Relaxed structures: I4/mmm In(001) on Pm-3n V3Sb(100)

9 cells of In(001) on 4 of V3Sb(100), with [010] along [010]; the film is strained by −1.2% and −1.2% in the plane and +3.0% along its normal. The learned potential PET-MAD placed the film on the substrate, for up to three pairs of terminations. DFT then relaxed up to 6 Å on each side of the interface, with the rest of the substrate held and the rest of the film rigid, and the same atoms of each slab alone.

The interface (In45Sb20V60), relaxed in r2SCAN+rVV10:
125
Lattice="9.7972 0 0 0 9.7972 0 0 0 35.84" pbc="T T F"
Sb 2.443 2.44 6.743
Sb 7.342 2.44 6.743
Sb 2.443 7.338 6.743
Sb 7.342 7.338 6.743
V 1.181 4.887 7.138
V 3.708 4.89 7.141
V 6.079 4.887 7.138
V 8.607 4.89 7.141
V 1.181 9.786 7.138
V 3.708 9.788 7.141
V 6.079 9.786 7.138
V 8.607 9.788 7.141
V 4.894 2.45 8.092
V 9.793 2.45 8.092
V 4.894 7.348 8.092
V 9.793 7.348 8.092
V 2.447 1.234 9.332
V 7.345 1.234 9.332
V 2.446 3.661 9.326
V 7.345 3.661 9.326
V 2.447 6.132 9.332
V 7.345 6.132 9.332
V 2.446 8.56 9.326
V 7.345 8.56 9.326
Sb 4.897 4.897 9.472
Sb 9.796 4.897 9.472
Sb 4.897 9.796 9.472
Sb 9.796 9.796 9.472
V -0.001 2.447 10.599
V 4.898 2.447 10.599
V -0.001 7.346 10.599
V 4.898 7.346 10.599
V 1.225 0 11.83
V 3.674 0 11.83
V 6.123 0 11.83
V 8.572 0 11.83
Sb 2.449 2.449 11.83
Sb 7.348 2.449 11.83
V 1.225 4.899 11.83
V 3.674 4.899 11.83
V 6.123 4.899 11.83
V 8.572 4.899 11.83
Sb 2.449 7.348 11.83
Sb 7.348 7.348 11.83
V 4.898 2.439 13.05
V -0.001 2.465 13.039
V 4.898 7.34 13.053
V 9.796 7.332 13.066
V 2.455 1.216 14.237
V 7.34 1.216 14.236
Sb 9.796 9.789 14.204
V 2.445 3.647 14.28
V 7.348 3.648 14.278
Sb 4.896 4.882 14.276
Sb 9.795 4.895 14.287
V 2.445 6.129 14.275
V 7.348 6.128 14.273
V 2.448 8.53 14.301
V 7.348 8.531 14.299
Sb 4.898 9.776 14.288
V 4.896 2.438 15.565
V 9.795 2.435 15.561
V 4.891 7.326 15.567
V 9.791 7.369 15.577
V 1.171 9.76 16.593
V 8.619 9.76 16.594
Sb 2.46 2.351 16.677
Sb 7.333 2.354 16.673
V 1.159 4.791 16.757
V 3.727 4.817 16.752
V 6.062 4.816 16.75
V 8.633 4.796 16.757
Sb 2.42 7.27 16.787
Sb 7.361 7.271 16.782
V 3.714 9.713 16.755
V 6.073 9.718 16.759
V 4.887 7.639 17.923
V 9.791 2.729 17.952
V 4.897 2.822 17.952
V 9.783 8.111 18.01
In 4.882 0.261 19.349
In 1.613 0.59 19.268
In 8.134 0.6 19.263
In 2.357 3.779 19.341
In 7.435 3.788 19.334
In 9.792 5.62 19.304
In 4.9 5.294 19.365
In 2.721 7.464 19.91
In 7.064 7.468 19.888
In 9.783 2.473 21.265
In 3.372 2.054 21.61
In 6.393 2.087 21.61
In 1.526 5.339 22.079
In 8.13 5.354 22.079
In 4.858 8.68 22.134
In 1.516 9.105 22.121
In 8.174 9.121 22.119
In 4.798 5.418 22.268
In 3.195 0.586 24.52
In 6.461 0.586 24.52
In 9.727 0.586 24.52
In 3.195 3.852 24.52
In 6.461 3.852 24.52
In 9.727 3.852 24.52
In 3.195 7.118 24.52
In 6.461 7.118 24.52
In 9.727 7.118 24.52
In 1.562 2.21 26.907
In 4.828 2.21 26.907
In 8.094 2.21 26.907
In 1.562 5.476 26.907
In 4.828 5.476 26.907
In 8.094 5.476 26.907
In 1.562 8.742 26.907
In 4.828 8.742 26.907
In 8.094 8.742 26.907
In 3.195 0.582 29.309
In 6.461 0.582 29.309
In 9.727 0.582 29.309
In 3.195 3.847 29.309
In 6.461 3.847 29.309
In 9.727 3.847 29.309
In 3.195 7.113 29.309
In 6.461 7.113 29.309
In 9.727 7.113 29.309

The strained slab of I4/mmm In(001) alone (In45), relaxed in r2SCAN+rVV10:
45
Lattice="9.7972 0 0 0 9.7972 0 0 0 23.04" pbc="T T F"
In 3.102 0.654 6.473
In 6.367 0.654 6.473
In 9.633 0.654 6.473
In 3.102 3.92 6.473
In 6.367 3.92 6.473
In 9.633 3.92 6.473
In 3.102 7.185 6.473
In 6.367 7.185 6.473
In 9.633 7.185 6.473
In 1.47 2.287 9.024
In 4.735 2.287 9.024
In 8.001 2.287 9.024
In 1.47 5.553 9.024
In 4.735 5.553 9.024
In 8.001 5.553 9.024
In 1.47 8.819 9.024
In 4.735 8.819 9.024
In 8.001 8.819 9.024
In 3.104 0.656 11.519
In 6.37 0.656 11.519
In 9.635 0.656 11.519
In 3.104 3.922 11.519
In 6.37 3.922 11.519
In 9.635 3.922 11.519
In 3.104 7.187 11.519
In 6.37 7.187 11.519
In 9.635 7.187 11.519
In 1.471 2.28 13.907
In 4.736 2.28 13.907
In 8.002 2.28 13.907
In 1.471 5.546 13.907
In 4.736 5.546 13.907
In 8.002 5.546 13.907
In 1.471 8.812 13.907
In 4.736 8.812 13.907
In 8.002 8.812 13.907
In 3.104 0.651 16.308
In 6.369 0.651 16.308
In 9.635 0.651 16.308
In 3.104 3.917 16.308
In 6.369 3.917 16.308
In 9.635 3.917 16.308
In 3.104 7.183 16.308
In 6.369 7.183 16.308
In 9.635 7.183 16.308
